Relaxed structures: amorphous SiO2/HfO2 with an oxide layer of 50% Ga and 50% Ge

Each slab has the added oxide between SiO2 below and HfO2 above. Learned potentials melted, quenched and relaxed it. DFT then relaxed only its middle, for up to 12 steps.

A slab (Ga4Ge4Hf24O110Si24), relaxed in r2SCAN:
166
Lattice="10.5 0 0 0 10.5 0 0 0 29" pbc="T T F"
O 8.274 3.358 5.293
O 6.327 1.685 5.375
O 5.627 4.313 5.609
O 10.084 5.055 5.703
O 4.597 10.316 5.735
O 1.891 0.118 5.834
Si 6.782 3.162 5.865
O 0.167 2.249 6.008
Si 9.652 3.538 6.149
O 9.786 10.264 6.134
O 1.067 7.062 6.155
O 9.02 7.674 6.175
O 7.184 9.766 6.237
Si 5.993 0.391 6.303
O 3.303 5.57 6.45
O 3.271 8.268 6.375
Si 0.534 0.724 6.537
Si 10.114 6.482 6.513
Si 3.222 9.884 6.455
Si 8.67 9.215 6.665
Si 4.653 4.762 6.874
Si 2.508 6.942 6.867
O 6.888 3.154 7.493
O 4.352 3.371 7.711
O 9.363 3.619 7.733
O 5.704 0.952 7.826
O 5.41 5.811 7.84
O 3.261 10.345 8.007
O 9.987 6.098 8.105
O 0.81 0.624 8.167
Si 5.638 2.513 8.3
O 8.748 9.251 8.287
O 2.224 7.022 8.459
Si 9.175 4.836 8.771
O 6.569 7.898 8.785
O 7.698 5.417 9.035
Si 6.348 6.304 9.04
Si 2.168 0.381 9.056
Si 7.74 8.796 9.508
O 2.519 1.846 9.716
O 5.874 2.676 9.851
Si 1.881 6.915 10.018
O 9.757 4.164 10.101
O 1.658 5.33 10.239
O 6.921 10.009 10.237
O 0.494 7.687 10.313
O 2.004 9.881 10.316
O 5.685 6.06 10.475
O 8.514 7.899 10.675
Si 0.46 4.624 11.052
O 2.902 7.377 11.212
Si 2.498 2.405 11.257
Si 5.539 2.723 11.424
Si 9.877 7.387 11.431
O 4.353 9.998 11.358
Si 5.951 10.268 11.529
O 3.96 3.017 11.557
O 1.22 3.335 11.646
Si 2.766 10.112 11.757
O 10.178 5.8 11.926
O 6.081 1.319 12.031
Si 5.737 5.504 11.989
O 6.312 3.991 12.083
O 2.393 1.125 12.218
O 4.194 5.506 12.435
O 6.494 9.246 12.641
Si 3.343 6.844 12.699
O 6.601 6.549 12.896
O 10.139 8.061 12.884
O 2.141 9.303 13.012
O 4.395 7.874 13.403
Si 6.029 7.957 13.489
O 2.148 6.35 13.729
O 9.262 10.421 13.685
Ga 0.425 9.788 13.837
Ga 0.423 6.997 14.217
O 1.462 3.696 14.475
O 9.201 2.688 14.719
Ga 8.521 1.071 14.771
O 1.403 0.641 14.906
O 4.348 4.764 14.979
O 6.637 8.261 14.961
Ga 2.57 4.972 15.152
O 0.907 8.524 15.186
O 4.658 10.333 15.187
O 10.077 5.881 15.374
Ge 1.542 2.285 15.466
Hf 2.829 9.52 15.599
O 6.777 3.172 15.829
Hf 8.602 4.217 15.814
O 7.008 5.629 15.793
Ge 6.08 9.661 15.886
O 7.309 0.472 16.06
Ge 5.575 4.514 16.14
O 3.105 2.504 16.241
O 3.748 7.936 16.192
O 2.025 5.714 16.788
O 0.526 2.619 16.898
O 8.786 5.514 17.424
O 5.18 5.885 17.438
Hf 0.086 6.616 17.419
O 6.082 8.764 17.429
O 2.713 10.379 17.353
O 8.633 3.065 17.592
O 5.197 3.392 17.634
Hf 7.165 6.808 17.566
O 8.918 8.01 17.668
Hf 3.301 6.929 17.841
Hf 6.895 2.049 17.88
O 1.55 7.99 17.925
Hf 3.504 1.897 18.051
O 5.142 0.808 18.178
O 10.2 0.194 18.322
Ge 0.291 1.836 18.433
O 7.423 0.343 18.977
O 1.849 1.277 19.11
O 10.495 5.658 19.096
Hf 1.768 9.62 19.137
Hf 8.876 4.455 19.235
O 7.066 5.647 19.203
Hf 8.87 9.385 19.187
Hf 5.634 9.669 19.259
Hf 5.146 4.65 19.35
O 3.696 8.785 19.417
O 3.746 5.972 19.529
O 7.033 3.072 19.64
O 10.254 2.914 19.667
O 3.829 3.05 19.695
O 7.103 8.327 19.7
O 0.117 8.616 19.818
O 1.872 4.327 21.371
O 5.374 4.332 21.372
O 8.865 4.332 21.373
O 1.872 9.576 21.366
O 5.373 9.58 21.368
O 8.864 9.581 21.368
O 1.875 1.801 21.562
O 5.377 1.803 21.568
O 8.875 1.805 21.566
O 1.875 7.05 21.564
O 5.375 7.053 21.568
O 8.873 7.053 21.566
Hf 0.125 8.165 21.85
Hf 0.125 2.916 21.854
Hf 3.625 2.917 21.853
Hf 7.125 2.921 21.857
Hf 3.626 8.166 21.851
Hf 7.124 8.17 21.854
Hf 1.875 0.329 22.949
Hf 5.376 0.33 22.953
Hf 8.874 0.331 22.952
Hf 1.875 5.58 22.954
Hf 5.376 5.581 22.957
Hf 8.873 5.582 22.957
O 0.123 4.286 23.325
O 3.625 4.285 23.327
O 7.122 4.288 23.335
O 0.122 9.535 23.319
O 3.624 9.535 23.322
O 7.123 9.537 23.329
O 0.126 1.476 23.378
O 3.624 1.476 23.379
O 7.126 1.478 23.38
O 0.126 6.728 23.379
O 3.624 6.728 23.381
O 7.126 6.729 23.382

A slab (Ga4Ge4Hf24O110Si24), relaxed in r2SCAN:
166
Lattice="10.5 0 0 0 10.5 0 0 0 29" pbc="T T F"
O 10.432 10.447 5.121
O 2.629 0.649 5.222
O 0.204 5.222 5.219
O 7.85 9.579 5.245
O 2.8 4.302 5.339
O 0.784 2.546 5.4
O 8.093 5.905 5.41
O 5.471 4.987 5.451
O 6.049 7.687 5.604
O 9.876 7.841 5.573
O 5.212 10.276 5.618
Si 1.084 0.961 5.703
Si 1.238 4.073 5.8
Si 9.383 9.387 5.814
O 4.524 2.376 5.934
Si 6.55 6.152 5.917
Si 9.622 6.257 5.92
Si 4.257 4.004 6.034
Si 6.425 9.243 6.002
Si 4.026 0.804 6.091
O 1.032 0.646 7.291
O 1.184 4.244 7.412
O 9.28 9.691 7.42
O 6.723 6.075 7.512
O 9.85 6.064 7.538
O 3.598 0.367 7.624
O 4.113 4.438 7.591
O 6.734 9.429 7.604
Si 2.177 0.593 8.413
Si 0.467 5.274 8.432
Si 8.024 10.09 8.368
O 7.815 1.216 8.458
O 5.628 2.714 8.738
O 1.352 6.727 8.74
Si 4.692 3.995 9.009
O 1.85 9.591 9.002
Si 6.682 6.169 9.119
O 1.961 1.783 9.427
O 3.639 7.774 9.374
Si 2.032 8.026 9.432
Si 6.87 2.015 9.511
O 5.585 5.128 9.664
O 8.119 5.636 9.681
O 0.506 4.532 9.837
O 6.176 7.537 9.842
O 8.053 9.43 9.871
O 3.55 3.721 10.101
O 7.8 3.076 10.298
O 6.208 0.987 10.546
Si 4.74 7.897 10.537
Si 2.724 2.468 10.658
Si 8.201 4.523 10.875
O 1.585 8.123 10.992
O 4.781 9.399 11.172
O 3.695 1.366 11.286
Si 8.345 9.043 11.438
Si 5.019 0.474 11.505
Si 0.712 4.519 11.522
O 9.878 9.506 11.521
O 1.617 3.081 11.689
O 9.583 4.509 11.702
O 4.403 6.803 11.699
O 1.802 5.737 11.769
O 7.199 5.026 12.039
O 8.194 7.479 11.953
Si 0.77 8.955 12.077
O 1.675 10.245 12.521
O 7.496 9.816 12.581
Ge 3.214 6.133 12.752
Si 7.595 6.328 12.928
O 5.465 0.745 13.039
O 0.487 8.073 13.386
O 0.624 4.352 13.458
O 3.498 4.573 13.59
O 6.22 6.602 13.744
Si 6.465 10.203 13.786
Ge 1.353 0.57 14.006
O 2.559 1.831 14.005
Ge 2.136 3.52 13.957
O 10.201 1.039 14.157
O 8.537 5.824 14.24
O 3.262 7.294 14.165
O 5.543 9.063 14.378
Ga 1.63 8.01 14.762
O 7.331 0.353 15.05
Ga 6.54 5.479 15.11
Ga 8.863 1.49 15.236
Hf 10.136 4.871 15.179
O 1.716 9.884 15.318
O 6.207 3.797 15.481
Ga 4.688 8.017 15.547
O 8.898 3.307 15.608
O 1.413 3.595 15.59
O 0.883 6.541 15.597
O 5.801 6.629 16.423
O 3.054 8.077 16.744
O 5.335 9.125 17.045
O 8.34 1.311 17.068
Hf 7.104 3.218 17.098
O 0.441 1.385 17.239
O 2.944 1.497 17.231
O 7.984 5.338 17.213
O 0.174 4.884 17.313
O 2.819 4.945 17.376
O 7.898 8.336 17.405
O 0.453 8.536 17.404
Hf 1.651 10.261 17.415
Hf 1.784 3.168 17.538
Hf 1.621 6.624 17.515
Hf 6.94 10.293 17.464
O 5.835 1.595 17.551
Ge 7.067 6.772 17.819
O 5.83 4.178 18.314
Hf 4.293 8.456 18.669
Hf 4.264 1.391 18.77
Hf 9.609 1.462 18.764
O 8.467 3.188 18.825
Hf 9.52 8.489 18.811
O 3.135 10.114 18.837
Hf 4.21 5.018 18.88
Hf 9.416 4.972 18.862
O 3.123 6.853 18.994
O 8.407 10.245 18.99
O 3.323 3.165 19.146
O 5.782 6.876 19.098
O 0.545 3.133 19.225
O 0.391 6.677 19.191
O 5.717 10.242 19.248
O 8.352 6.736 19.263
O 0.456 10.252 19.257
O 4.577 8.491 20.76
O 9.833 1.433 20.921
O 9.904 4.943 20.894
O 4.595 5.174 20.88
O 9.853 8.442 20.923
O 4.684 1.52 21.031
O 1.95 5.023 21.033
O 1.872 8.485 20.974
O 1.89 1.367 21.119
Hf 1.05 3.231 21.261
O 7.145 4.724 21.323
Hf 0.843 6.686 21.28
Hf 0.761 10.182 21.344
Hf 5.876 10.18 21.267
Hf 6.086 6.55 21.45
O 7.121 8.576 21.494
O 7.195 1.092 21.919
Hf 5.997 3.029 22.409
Hf 3.36 8.458 22.388
Hf 8.724 4.91 22.507
Hf 3.479 5.159 22.542
Hf 8.782 8.251 22.545
Hf 3.412 1.272 22.641
Hf 8.957 1.572 22.64
O 2.636 3.236 22.712
O 10.22 3.235 22.787
O 10.03 6.662 22.849
O 4.708 6.988 22.825
O 4.655 9.995 22.837
O 2.216 6.776 22.878
O 7.59 6.602 22.968
O 2.105 10.119 22.95
O 9.628 10.146 22.993
O 7.807 3.182 23.349
O 5.168 4.515 23.329
O 4.937 1.962 23.649

A slab (Ga4Ge4Hf24O110Si24), relaxed in r2SCAN:
166
Lattice="10.5 0 0 0 10.5 0 0 0 29" pbc="T T F"
O 8.019 7.15 5.281
O 6.321 9.27 5.386
O 5.318 6.712 5.533
O 8.17 0.663 5.736
O 4.869 4.063 5.674
O 5.598 1.404 5.908
O 0.346 6.641 5.928
Si 6.573 7.713 5.859
O 3.066 2.214 6.086
Si 6.651 0.181 6.173
O 2.818 5.676 6.179
O 0.367 1.914 6.324
Si 4.449 5.534 6.274
Si 9.285 6.987 6.319
Si 4.62 2.615 6.406
O 8.524 3.012 6.505
Si 9.27 1.555 6.601
O 1.88 10.378 6.651
Si 1.857 1.486 6.883
Si 1.638 6.504 6.93
O 9.398 8.479 6.972
O 8.886 5.684 7.202
O 2.342 7.92 7.25
O 6.735 7.722 7.479
Si 8.494 4.187 7.618
O 6.513 10.289 7.771
O 9.37 0.597 7.925
O 4.791 5.529 7.869
Si 1.972 9.331 7.885
O 4.869 2.918 8.008
Si 9.541 9.507 8.228
O 7.057 4.287 8.318
O 1.124 5.967 8.397
O 2.27 1.735 8.471
O 9.59 3.572 8.646
Si 6.81 8.898 8.589
Si 5.484 4.293 8.663
O 0.569 9.319 8.721
O 3.149 9.835 8.877
O 8.332 9.04 9.204
Si 2.716 0.704 9.695
O 5.8 8.69 9.785
Si 1.148 5.993 9.999
Si 9.615 3.822 10.257
O 5.534 4.401 10.292
O 2.691 6.164 10.448
O 0.476 4.628 10.567
O 0.302 7.219 10.648
O 1.398 0.605 10.666
O 3.95 0.941 10.749
O 8.276 4.608 10.752
O 9.563 2.446 11.071
O 6.742 6.624 11.07
Si 6.803 5.044 11.174
Si 5.954 8.028 11.252
O 4.444 7.781 11.705
Si 3.219 6.773 11.872
Si 1.085 0.184 12.207
Si 0.515 7.757 12.174
O 6.768 8.915 12.266
O 0.191 9.344 12.265
Si 3.782 1.1 12.383
O 2.08 7.685 12.534
O 7.982 1.004 12.565
Si 9.233 1.962 12.573
O 3.43 2.646 12.598
O 6.317 4.476 12.66
Ga 4.464 4.055 12.78
O 3.548 5.557 12.828
O 2.543 0.18 12.92
O 0.183 1.276 13.047
O 10.275 6.767 13.18
Ga 6.739 10.396 13.203
O 5.042 0.727 13.369
O 9.141 3.067 13.757
O 8.086 5.786 13.948
Ge 6.517 5.206 14.477
O 5.742 6.788 14.499
Si 9.266 6.777 14.452
O 4.906 4.103 14.621
O 8.892 8.352 14.581
O 1.529 3.688 14.916
O 6.864 10.246 15.067
Hf 10.437 2.611 15.169
O 4.298 9.092 15.336
Ge 4.542 7.407 15.574
Hf 4.954 0.504 15.708
O 10.092 0.693 15.804
Hf 3.273 3.957 15.756
O 3.167 6.307 15.822
O 9.888 6.284 15.86
Hf 8.617 9.751 15.889
O 3.461 1.929 16.146
O 6.928 4.719 16.142
O 6.223 1.968 16.296
O 9.045 2.939 16.687
Ge 7.3 3.159 16.846
O 5.065 7.191 17.325
O 8.62 8.286 17.319
O 1.125 2.616 17.509
O 4.137 4.565 17.498
O 4.479 0.071 17.622
O 8.336 0.283 17.707
O 1.351 7.778 17.664
O 1.335 0.103 17.827
O 1.288 5.277 17.751
Hf 10.069 6.727 17.808
Ga 2.864 1.218 17.948
Hf 2.953 6.511 17.935
Hf 10.096 1.301 17.974
O 8.214 5.676 18.276
Ga 6.569 6.575 18.3
O 7.06 3.303 18.653
Hf 1.271 3.887 19.141
O 3.105 2.67 19.169
O 3.262 8.056 19.236
O 6.597 8.18 19.174
Hf 1.389 9.148 19.219
Hf 8.293 9.367 19.18
O 9.782 2.924 19.289
Hf 4.718 3.93 19.269
Hf 4.878 9.437 19.254
Ge 8.549 4.233 19.393
O 10.023 8.139 19.393
O 3.047 0.051 19.727
O 6.498 0.098 19.749
O 10.029 0.175 19.686
O 3.059 5.249 19.674
O 10.096 5.315 19.689
O 6.044 5.456 19.676
O 1.255 4.199 21.333
O 4.75 4.201 21.336
O 8.26 4.203 21.335
O 1.25 9.45 21.328
O 4.76 9.451 21.329
O 8.255 9.453 21.328
O 1.259 1.479 21.516
O 4.753 1.479 21.521
O 8.256 1.478 21.522
O 1.256 6.725 21.526
O 4.755 6.727 21.523
O 8.253 6.728 21.524
Hf 3.005 0.361 21.807
Hf 6.505 0.362 21.81
Hf 10.007 0.359 21.808
Hf 3.005 5.608 21.818
Hf 6.504 5.611 21.815
Hf 10.005 5.609 21.818
Hf 1.258 2.943 22.914
Hf 4.754 2.944 22.916
Hf 8.258 2.944 22.915
Hf 1.255 8.194 22.913
Hf 4.756 8.196 22.912
Hf 8.255 8.199 22.913
O 3.005 1.791 23.341
O 6.505 1.797 23.337
O 10.009 1.794 23.335
O 3.001 4.235 23.292
O 6.505 4.237 23.286
O 10.01 4.237 23.293
O 3.007 7.045 23.344
O 6.504 7.048 23.341
O 10.003 7.047 23.341
O 3.003 9.485 23.275
O 6.507 9.491 23.284
O 10.004 9.489 23.283

A slab (Ga4Ge4Hf24O110Si24), relaxed in r2SCAN:
166
Lattice="10.5 0 0 0 10.5 0 0 0 29" pbc="T T F"
O 5.676 0.878 5.16
O 5.989 3.707 5.292
O 4.788 8.552 5.375
O 7.83 5.786 5.567
O 5.156 6.067 5.922
Si 5.959 2.256 6.042
O -0.001 6.681 6.014
Si 5.198 10.013 5.979
Si 6.423 5.077 6.068
O 2.629 6.923 6.054
Si 4.192 7.309 6.282
O 2.158 2.069 6.436
O 1.403 4.589 6.431
Si 8.938 6.659 6.422
O 8.448 8.192 6.415
O 8.978 0.225 6.65
O 3.774 10.405 6.648
O 7.445 2.252 6.665
Si 1.363 6.176 6.754
O 10.113 2.678 6.957
O 6.44 9.789 7
O 4.737 2.256 7.142
Si 1.163 3.161 7.118
Si 3.377 1.341 7.232
Si 8.029 9.513 7.208
Si 8.837 1.728 7.262
O 6.666 4.734 7.662
O 8.926 6.031 7.932
O 4.245 7.67 7.879
O 1.363 6.406 8.382
O 6.693 7.176 8.503
Si 7.486 5.762 8.616
O 2.813 1.052 8.729
O 1.645 3.34 8.673
O 8.263 9.516 8.818
O 8.643 1.626 8.87
Si 5.213 7.354 9.12
Si 2.557 2.409 9.618
Si 8.723 0.257 9.796
O 4.043 3.027 9.908
O 4.805 5.967 9.88
Si 1.144 6.644 9.954
O 1.028 8.246 9.988
O 7.782 5.311 10.094
O 5.014 8.546 10.22
O 10.197 10.447 10.422
O 10.331 5.925 10.632
O 2.38 6.116 10.851
O 1.837 2.213 11.049
Si 0.871 9.472 11.006
O 7.718 0.354 11.091
Si 9.036 5.134 11.12
O 2.262 10.262 11.211
Si 3.919 5.856 11.254
Si 4.646 3.055 11.421
O 9.072 3.491 11.371
O 6.259 3.107 11.505
Si 5.058 8.463 11.851
O 4.09 4.455 12.037
Si 2.556 1.126 12.06
O 4.09 1.713 12.16
O 6.628 8.7 12.236
O 4.522 6.98 12.256
Ge 7.623 3.706 12.4
O 0.553 8.77 12.427
O 8.193 5.431 12.548
Si 7.46 10.052 12.482
O 4.254 9.464 12.812
O 8.828 9.691 13.199
O 1.959 0.986 13.534
O 6.694 0.489 13.622
Si 10.087 8.819 13.708
O 0.439 3.357 13.935
O 7.435 3.21 14.035
O 9.729 7.322 14.145
Ge 7.471 1.596 14.723
Hf 4.266 9.308 14.805
Hf 0.573 1.473 14.87
O 0.2 9.746 14.889
O 9.116 1.462 15.193
Si 0.65 4.287 15.22
Ga 8.73 6.387 15.265
O 1.849 5.34 15.437
O 5.654 8.054 15.406
O 2.653 8.63 15.533
O 9.661 4.847 15.766
O 7.077 5.382 15.787
O 4.566 0.39 15.891
O 4.213 3.339 16.13
O 0.99 3.023 16.232
O 6.858 2.064 16.309
Ga 3.304 4.846 16.438
Ga 1.26 9.368 16.412
Ge 6.234 6.827 16.49
O 8.065 7.556 16.564
O 1.151 0.709 16.756
Hf 8.087 3.775 16.956
O 4.495 6.219 17.011
Hf 4.875 1.818 17.129
O 0.148 8.376 17.582
Hf 1.243 2.329 18.11
O 2.524 4.077 18.055
O 9.732 3.283 18.204
O 8.22 5.328 18.233
O 2.649 8.99 18.209
O 6.493 3.48 18.335
O 6.328 7.287 18.312
O 3.076 1.468 18.534
Hf 8.576 7.528 18.594
Hf 4.273 7.637 18.734
O 5.543 0.854 18.823
Ge 1.155 7.783 18.909
O 2.478 6.614 19.056
O 10.368 6.549 19.235
O 0.787 0.848 19.56
Hf 9.676 4.713 19.74
Hf 6.541 5.279 19.744
Hf 2.74 10.355 19.715
Hf 3.049 4.743 19.827
O 8.711 9.062 19.792
O 8.277 1.253 19.9
Hf 6.561 2.043 19.89
O 4.666 6.093 19.947
Ga 9.657 0.118 20.045
O 1.093 3.879 20.209
O 4.319 9.004 20.192
O 4.704 3.558 20.302
O 7.995 6.474 20.293
O 1.188 8.896 20.287
O 7.935 3.792 20.384
O 2.84 4.981 21.919
O 6.337 4.984 21.919
O 9.831 4.985 21.92
O 2.839 10.232 21.92
O 6.339 10.235 21.921
O 9.831 10.236 21.921
O 2.844 2.456 22.111
O 6.344 2.458 22.117
O 9.843 2.46 22.117
O 2.844 7.706 22.113
O 6.345 7.709 22.117
O 9.842 7.71 22.117
Hf 1.093 3.572 22.404
Hf 4.593 3.573 22.404
Hf 8.092 3.575 22.406
Hf 1.094 8.822 22.404
Hf 4.595 8.823 22.405
Hf 8.092 8.826 22.408
Hf 2.844 0.986 23.504
Hf 6.343 0.988 23.507
Hf 9.842 0.989 23.506
Hf 2.844 6.236 23.502
Hf 6.344 6.236 23.506
Hf 9.842 6.239 23.505
O 1.096 2.134 23.93
O 4.591 2.135 23.931
O 8.095 2.138 23.932
O 1.09 4.943 23.872
O 4.593 4.942 23.875
O 8.088 4.945 23.878
O 1.096 7.384 23.93
O 4.593 7.384 23.931
O 8.095 7.387 23.933
O 1.09 10.193 23.874
O 4.594 10.193 23.876
O 8.089 10.196 23.881

A slab (Ga4Ge4Hf24O110Si24), relaxed in r2SCAN:
166
Lattice="10.5 0 0 0 10.5 0 0 0 29" pbc="T T F"
O 1.223 1.496 5.39
O 0.797 4.043 5.383
O 8.543 4.627 5.359
O 10.306 6.548 5.381
O 5.775 4.204 5.62
O 3.434 2.932 5.674
O 0.224 9.252 5.718
Si 10.056 5 5.863
Si 1.808 2.898 5.999
Si 1.114 0.074 6.171
Si 7.151 4.893 6.183
O 6.842 6.506 6.215
O 2.092 7.518 6.211
O 2.669 10.062 6.224
Si 0.482 7.724 6.263
O 4.549 8.046 6.521
Si 4.738 3.371 6.577
Si 3.081 8.616 6.859
Si 5.918 7.465 7.152
O 5.706 2.26 7.347
O 0.391 0.531 7.539
O 10.038 4.964 7.494
O 1.788 3.089 7.636
O 7.397 4.171 7.629
O 6.677 8.809 7.634
O 8.363 1.619 7.724
O 4.088 4.281 7.773
O 0.072 7.45 7.838
Si 7.131 2.637 8.114
Si 9.507 0.617 8.347
O 5.611 6.534 8.444
O 2.691 8.867 8.424
Si 2.647 4.184 8.509
O 1.87 5.605 8.498
Si 0.286 5.98 8.519
O 8.942 9.605 8.451
Si 7.537 9.067 8.979
O 7.995 7.6 9.548
O 7.034 2.721 9.705
O 9.924 1.204 9.87
O 3.59 6.91 9.882
Si 2.936 8.373 9.942
O 2.744 3.618 9.972
O 10.078 5.984 9.959
Si 5.121 6.48 9.994
O 6.641 9.912 10.017
Si 8.657 6.545 10.582
O 4.006 9.445 10.564
O 7.718 5.193 10.671
O 5.041 5.078 10.787
O 1.697 8.047 10.948
Si 7.511 3.611 10.97
O 5.812 7.598 10.96
Si 5.546 9.202 11.006
Si 10.087 1.954 11.305
O 8.909 3.033 11.52
Si 2.196 3.821 11.461
O 0.975 2.76 11.6
O 1.773 5.359 11.783
O 8.845 7.279 11.981
O 6.338 3.303 12.061
Si 4.984 4.197 12.146
Si 1.863 6.956 12.195
O 3.542 3.425 12.303
O 5.808 9.827 12.449
O 9.929 0.881 12.561
O 3.359 7.204 12.836
O 0.822 7.317 13.343
O 5.104 4.921 13.578
Ga 9.578 7.079 13.615
Si 6.21 9.473 13.958
O 8.612 5.608 14.138
O 7.828 9.364 14.089
Ge 10.183 1.019 14.266
Ge 3.849 7.693 14.433
O 5.557 8.065 14.407
O 0.762 2.282 14.701
O 5.619 0.21 14.822
O 0.101 9.916 14.919
O 3.063 9.147 14.975
O 1.163 5.37 15.346
O 8.77 0.959 15.445
Hf 4.831 4.355 15.404
O 3.61 2.119 15.474
O 3.804 6.286 15.541
O 9.476 7.751 15.484
Ga 0.362 3.819 15.561
Ge 8.788 9.444 15.575
Ge 8.135 5.348 15.736
Si 4.931 1.209 15.848
O 6.015 2.496 15.879
O 9.032 3.747 15.945
Ga 1.633 9.444 16.037
O 6.481 5.031 16.105
Hf 7.806 2.346 16.746
Ga 2.424 2.094 16.944
Hf 2.285 5.88 16.918
O 1.536 7.795 16.884
O 7.66 9.047 16.873
O 3.764 4.199 17.131
O 1.615 0.433 17.172
O 1.218 3.506 17.221
O 4.736 0.592 17.298
O 8.497 6.022 17.31
Hf 10.061 7.43 17.511
O 10.073 9.444 17.771
O 7.683 0.879 18.064
O 0.608 5.806 18.182
O 7.595 3.462 18.414
O 3.585 6.12 18.612
O 3.049 2.185 18.698
Hf 7.745 9.249 18.838
O 3.995 8.967 18.853
O 10.27 2.161 18.982
Hf 0.447 0.317 19.068
Hf 4.08 3.97 19.125
O 6.441 7.571 19.14
Hf 4.12 0.455 19.219
Hf 0.482 4.018 19.192
Hf 7.669 5.84 19.247
O 8.908 7.544 19.214
O 5.374 2.369 19.588
Hf 7.233 1.897 19.702
Hf 4.54 7.38 19.684
O 5.779 5.08 19.883
O 2.21 10.382 19.942
O 6.114 10.352 19.882
O 2.291 4.371 19.971
O 9.281 4.807 19.962
O 9.17 10.255 19.979
O 0.56 1.007 21.558
O 4.066 1.003 21.553
O 7.572 1.004 21.553
O 0.57 6.259 21.567
O 4.076 6.258 21.559
O 7.571 6.256 21.562
O 4.07 3.73 21.744
O 0.567 3.733 21.756
O 7.57 3.729 21.753
O 0.565 8.978 21.759
O 4.066 8.978 21.752
O 7.57 8.976 21.755
Hf 2.321 4.849 22.043
Hf 5.82 4.847 22.041
Hf 9.318 4.848 22.049
Hf 2.316 10.095 22.042
Hf 5.819 10.092 22.036
Hf 9.316 10.096 22.043
Hf 0.566 2.26 23.143
Hf 4.068 2.26 23.135
Hf 7.567 2.256 23.139
Hf 4.069 7.509 23.145
Hf 7.568 7.508 23.149
Hf 0.567 7.512 23.152
O 2.316 0.968 23.509
O 5.819 0.964 23.505
O 9.314 0.965 23.516
O 2.326 6.217 23.517
O 5.819 6.214 23.518
O 9.317 6.216 23.524
O 2.321 3.409 23.565
O 5.815 3.406 23.566
O 9.316 3.407 23.573
O 2.317 8.66 23.573
O 5.817 8.658 23.569
O 9.316 8.659 23.577
